Relaxed crystal structures

SrAl4O7 (C2/c), relaxed in r2SCAN0:
{"group": "C2/c", "cell": {"a": 12.993, "b": 8.986, "c": 5.521, "beta": 106.26}, "sites": [["Sr", "4e", 0, 0.189, 0.25], ["Al", "8f", 0.1215, 0.4403, 0.7653], ["Al", "8f", 0.1686, 0.0868, 0.7939], ["O", "4e", 0, 0.4752, 0.25], ["O", "8f", 0.1191, 0.0371, 0.0441], ["O", "8f", 0.125, 0.2592, 0.6714], ["O", "8f", 0.1903, 0.4454, 0.0969]]}

SrGa4O7 (C2/c), relaxed in r2SCAN0:
{"group": "C2/c", "cell": {"a": 13.412, "b": 9.18, "c": 5.683, "beta": 105.95}, "sites": [["Sr", "4e", 0, 0.1869, 0.25], ["Ga", "8f", 0.1197, 0.44, 0.7586], ["Ga", "8f", 0.168, 0.088, 0.797], ["O", "4e", 0, 0.4662, 0.25], ["O", "8f", 0.1164, 0.0451, 0.0528], ["O", "8f", 0.1207, 0.2577, 0.6491], ["O", "8f", 0.1894, 0.4393, 0.0933]]}

CaGa4O7 (C2/c), relaxed in r2SCAN0:
{"group": "C2/c", "cell": {"a": 13.049, "b": 9.08, "c": 5.589, "beta": 104.94}, "sites": [["Ca", "4e", 0, 0.2063, 0.25], ["Ga", "8f", 0.1211, 0.437, 0.7441], ["Ga", "8f", 0.1599, 0.0852, 0.8129], ["O", "4e", 0, 0.4649, 0.25], ["O", "8f", 0.1139, 0.2504, 0.6375], ["O", "8f", 0.1141, 0.065, 0.0922], ["O", "8f", 0.1933, 0.4399, 0.079]]}

CdAl4O7 (C2/c), relaxed in r2SCAN0:
{"group": "C2/c", "cell": {"a": 12.558, "b": 8.805, "c": 5.384, "beta": 105.38}, "sites": [["Cd", "4e", 0, 0.2098, 0.25], ["Al", "8f", 0.1225, 0.4383, 0.7385], ["Al", "8f", 0.158, 0.0836, 0.8163], ["O", "4e", 0, 0.471, 0.25], ["O", "8f", 0.1144, 0.065, 0.0966], ["O", "8f", 0.1161, 0.2504, 0.6485], ["O", "8f", 0.1961, 0.4463, 0.0712]]}

CaAl4O7 (C2/c), relaxed in r2SCAN0:
{"group": "C2/c", "cell": {"a": 12.802, "b": 8.835, "c": 5.422, "beta": 106.66}, "sites": [["Ca", "4e", 0, 0.1923, 0.25], ["Al", "8f", 0.1202, 0.4408, 0.7438], ["Al", "8f", 0.1635, 0.0863, 0.803], ["O", "4e", 0, 0.4682, 0.25], ["O", "8f", 0.1154, 0.052, 0.0667], ["O", "8f", 0.1187, 0.2553, 0.6497], ["O", "8f", 0.1928, 0.4439, 0.0807]]}
